Relaxed structures from a DFT study of atomic Ru adsorbed on Ru(0001) precovered with 11.8 O per nm²

They can include metastable forms and reference structures, such as a clean host or a free molecule. Learned potentials proposed many of the starting structures, and made any amorphous part.

A slab (O12Ru65), relaxed in rev-vdW-DF2 with the first 32 atoms held:
77
Lattice="10.8425 0 0 -5.4212 9.3898 0 0 0 22.5" pbc="T T F"
Ru 0 1.565 6
Ru 2.711 1.565 6
Ru 5.421 1.565 6
Ru 8.132 1.565 6
Ru -1.355 3.912 6
Ru 1.355 3.912 6
Ru 4.066 3.912 6
Ru 6.777 3.912 6
Ru -2.711 6.26 6
Ru 0 6.26 6
Ru 2.711 6.26 6
Ru 5.421 6.26 6
Ru -4.066 8.607 6
Ru -1.355 8.607 6
Ru 1.355 8.607 6
Ru 4.066 8.607 6
Ru 1.355 0.783 8.138
Ru 4.066 0.783 8.138
Ru 6.777 0.783 8.138
Ru 9.487 0.783 8.138
Ru 0 3.13 8.138
Ru 2.711 3.13 8.138
Ru 5.421 3.13 8.138
Ru 8.132 3.13 8.138
Ru -1.355 5.477 8.138
Ru 1.355 5.477 8.138
Ru 4.066 5.477 8.138
Ru 6.777 5.477 8.138
Ru -2.711 7.825 8.138
Ru 0 7.825 8.138
Ru 2.711 7.825 8.138
Ru 5.421 7.825 8.138
Ru 2.688 1.553 10.249
Ru 6.761 3.921 10.24
Ru -4.067 8.632 10.249
Ru 0.03 1.547 10.252
Ru 5.432 1.557 10.252
Ru 8.102 1.564 10.268
Ru -1.369 3.939 10.268
Ru 1.349 3.925 10.296
Ru 4.055 3.875 10.257
Ru -2.698 6.254 10.252
Ru -0.007 6.265 10.254
Ru 2.694 6.27 10.271
Ru 5.448 6.288 10.257
Ru -1.358 8.609 10.322
Ru 1.347 8.611 10.253
Ru 4.052 8.607 10.296
Ru 4.162 5.422 12.279
Ru 4.053 0.795 12.403
Ru 9.469 0.804 12.379
Ru -0.028 3.135 12.379
Ru 5.406 3.185 12.408
Ru 6.721 5.463 12.408
Ru -2.728 7.83 12.403
Ru -0.011 7.831 12.436
Ru 1.345 0.789 12.46
Ru 6.766 0.754 12.473
Ru 8.098 3.15 12.523
Ru 2.696 3.226 12.464
Ru 1.347 5.402 12.517
Ru -1.336 5.501 12.473
Ru 5.33 7.789 12.464
Ru 2.772 7.87 12.517
O -0.02 1.577 13.634
O 2.733 1.6 13.638
O 5.363 1.597 13.638
O -2.768 6.294 13.638
O -4.085 8.57 13.638
O 8.141 1.513 13.681
O -1.306 3.93 13.681
O 6.662 3.979 13.727
O -0.005 6.311 13.704
O 1.309 8.586 13.704
O 2.1 4.359 14.097
O 4.052 7.739 14.098
Ru 3.142 6.011 14.265

A slab (O12Ru65, net moment 0.7 μB), relaxed in rev-vdW-DF2 with the first 32 atoms held:
77
Lattice="10.8425 0 0 -5.4212 9.3898 0 0 0 22.5" pbc="T T F"
Ru 0 1.565 6
Ru 2.711 1.565 6
Ru 5.421 1.565 6
Ru 8.132 1.565 6
Ru -1.355 3.912 6
Ru 1.355 3.912 6
Ru 4.066 3.912 6
Ru 6.777 3.912 6
Ru -2.711 6.26 6
Ru 0 6.26 6
Ru 2.711 6.26 6
Ru 5.421 6.26 6
Ru -4.066 8.607 6
Ru -1.355 8.607 6
Ru 1.355 8.607 6
Ru 4.066 8.607 6
Ru 1.355 0.783 8.138
Ru 4.066 0.783 8.138
Ru 6.777 0.783 8.138
Ru 9.487 0.783 8.138
Ru 0 3.13 8.138
Ru 2.711 3.13 8.138
Ru 5.421 3.13 8.138
Ru 8.132 3.13 8.138
Ru -1.355 5.477 8.138
Ru 1.355 5.477 8.138
Ru 4.066 5.477 8.138
Ru 6.777 5.477 8.138
Ru -2.711 7.825 8.138
Ru 0 7.825 8.138
Ru 2.711 7.825 8.138
Ru 5.421 7.825 8.138
Ru -1.355 3.934 10.236
Ru -2.693 6.276 10.246
Ru 5.419 1.538 10.269
Ru 0.023 1.554 10.26
Ru 2.702 1.554 10.275
Ru 8.107 1.554 10.253
Ru 1.358 3.92 10.274
Ru 4.057 3.889 10.261
Ru 6.781 3.915 10.269
Ru -0.008 6.265 10.308
Ru 2.699 6.276 10.257
Ru 5.434 6.275 10.256
Ru -4.062 8.612 10.278
Ru -1.373 8.614 10.278
Ru 1.352 8.613 10.263
Ru 4.051 8.6 10.3
Ru 4.212 5.391 12.331
Ru 9.468 0.795 12.394
Ru 8.13 3.127 12.419
Ru -0.014 3.16 12.378
Ru 5.442 3.225 12.408
Ru 1.312 5.449 12.423
Ru 6.712 5.416 12.405
Ru -1.329 5.475 12.416
Ru -0.021 7.797 12.429
Ru 1.331 0.787 12.47
Ru 4.044 0.829 12.484
Ru 6.786 0.801 12.469
Ru 2.671 3.218 12.47
Ru -2.742 7.801 12.467
Ru 2.725 7.847 12.475
Ru 5.309 7.794 12.473
O -0.027 1.592 13.633
O 5.424 1.681 13.64
O -2.748 6.184 13.625
O 8.146 1.578 13.677
O 2.683 1.655 13.673
O -1.328 3.947 13.655
O -4.151 8.556 13.656
O -1.355 8.568 13.672
O 1.318 8.558 13.678
O 5.436 4.693 13.802
O 1.944 4.399 14.061
O 3.973 7.717 14.086
Ru 2.892 6.085 14.245

A slab (O12Ru65), relaxed in rev-vdW-DF2 with the first 32 atoms held:
77
Lattice="10.8425 0 0 -5.4212 9.3898 0 0 0 22.5" pbc="T T F"
Ru 0 1.565 6
Ru 2.711 1.565 6
Ru 5.421 1.565 6
Ru 8.132 1.565 6
Ru -1.355 3.912 6
Ru 1.355 3.912 6
Ru 4.066 3.912 6
Ru 6.777 3.912 6
Ru -2.711 6.26 6
Ru 0 6.26 6
Ru 2.711 6.26 6
Ru 5.421 6.26 6
Ru -4.066 8.607 6
Ru -1.355 8.607 6
Ru 1.355 8.607 6
Ru 4.066 8.607 6
Ru 1.355 0.783 8.138
Ru 4.066 0.783 8.138
Ru 6.777 0.783 8.138
Ru 9.487 0.783 8.138
Ru 0 3.13 8.138
Ru 2.711 3.13 8.138
Ru 5.421 3.13 8.138
Ru 8.132 3.13 8.138
Ru -1.355 5.477 8.138
Ru 1.355 5.477 8.138
Ru 4.066 5.477 8.138
Ru 6.777 5.477 8.138
Ru -2.711 7.825 8.138
Ru 0 7.825 8.138
Ru 2.711 7.825 8.138
Ru 5.421 7.825 8.138
Ru 6.755 3.927 10.226
Ru 2.696 1.549 10.266
Ru 0.021 1.555 10.255
Ru 5.422 1.556 10.273
Ru 8.11 1.552 10.252
Ru -1.372 3.932 10.283
Ru 1.361 3.933 10.274
Ru 4.06 3.876 10.252
Ru -2.713 6.265 10.256
Ru 0 6.269 10.253
Ru 2.692 6.267 10.265
Ru 5.448 6.282 10.255
Ru -4.069 8.628 10.268
Ru -1.353 8.603 10.297
Ru 1.336 8.6 10.269
Ru 4.055 8.61 10.307
Ru -0.044 3.149 12.33
Ru 4.159 5.425 12.273
Ru 9.472 0.825 12.386
Ru 5.401 3.169 12.412
Ru 8.126 3.156 12.416
Ru -1.317 5.423 12.41
Ru 6.744 5.454 12.392
Ru 1.321 0.795 12.485
Ru 4.052 0.816 12.469
Ru 6.787 0.761 12.494
Ru 2.709 3.221 12.455
Ru 1.324 5.376 12.507
Ru -2.755 7.816 12.469
Ru 0.022 7.796 12.528
Ru 5.332 7.779 12.476
Ru 2.776 7.864 12.52
O -0.051 1.671 13.64
O -2.732 6.181 13.619
O 2.693 1.647 13.653
O 5.397 1.636 13.662
O 8.177 1.597 13.667
O 6.738 3.946 13.672
O -0.018 6.171 13.727
O -4.157 8.567 13.677
O -1.382 8.611 13.671
O 1.393 8.582 13.739
O 2.082 4.336 14.083
O 4.043 7.718 14.103
Ru 3.135 5.984 14.259
